Relaxed surfaces of HgZn3Pt4 (Pmmm)

Miller indices refer to the conventional cell with roughly a = 11.9 Å, b = 2.9 Å, c = 3.5 Å. A slab's termination, or an adsorbate's site, needn't be the most stable one. Unless it was free, the lattice is the bulk crystal's, which may come from another functional.

A (100) slab (2 Hg, 8 Pt and 6 Zn atoms), relaxed in r2SCAN:
16
Lattice="4.548 0 0 0.903 4.4574 0 0 0 26.1347" pbc="T T F"
Hg 0 0 7.201
Pt 2.274 0 8.909
Pt 0.451 2.229 8.909
Zn 2.725 2.229 10.146
Zn 0 0 10.226
Pt 2.274 0 11.678
Pt 0.451 2.229 11.678
Zn 0 0 13.075
Zn 2.725 2.229 13.06
Pt 2.274 0 14.457
Pt 0.451 2.229 14.457
Zn 2.725 2.229 15.909
Zn 0 0 15.989
Pt 2.274 0 17.226
Pt 0.451 2.229 17.226
Hg 2.725 2.229 18.934

A (100) slab (1 Hg, 4 Pt and 3 Zn atoms), relaxed in r2SCAN with the first 3 atoms held:
8
Lattice="2.879 0 0 0 3.5207 0 0 0 24.3784" pbc="T T F"
Zn 0 0 10.225
Pt 1.439 1.76 11.664
Zn 0 0 13.067
Hg 0 0 7.078
Pt 1.439 1.76 8.88
Pt 1.439 1.76 14.441
Zn 0 0 15.978
Pt 1.439 1.76 17.161

A (011) slab (5 Hg, 20 Pt and 15 Zn atoms), relaxed in r2SCAN:
40
Lattice="4.548 0 0 0 11.9147 0 0 0 23.1348" pbc="T T F"
Hg 2.78 0 6.703
Zn 2.776 3.111 7.082
Zn 2.803 5.957 7.108
Zn 2.776 8.804 7.082
Pt 0.479 1.764 7.173
Pt 0.479 10.151 7.173
Pt 0.55 4.553 7.253
Pt 0.55 7.362 7.253
Hg 0.955 0 9.261
Pt 3.177 1.73 9.343
Pt 3.177 10.184 9.343
Zn 0.921 3.079 9.363
Pt 3.169 4.546 9.386
Zn 0.915 5.957 9.385
Pt 3.169 7.369 9.386
Zn 0.921 8.835 9.363
Hg 3.628 0 11.567
Pt 1.354 1.712 11.567
Zn 3.628 3.081 11.567
Pt 1.354 4.534 11.567
Zn 3.628 5.957 11.567
Pt 1.354 7.38 11.567
Zn 3.628 8.834 11.567
Pt 1.354 10.202 11.567
Pt 4.088 4.546 13.749
Zn 1.794 5.957 13.75
Pt 4.088 7.369 13.749
Pt 4.08 1.73 13.792
Zn 1.788 3.079 13.772
Zn 1.788 8.835 13.772
Pt 4.08 10.184 13.792
Hg 1.754 0 13.874
Pt 2.159 4.553 15.882
Pt 2.159 7.362 15.882
Pt 2.23 1.764 15.962
Zn 4.454 5.957 16.026
Pt 2.23 10.151 15.962
Zn 4.481 3.111 16.053
Zn 4.481 8.804 16.053
Hg 4.477 0 16.432
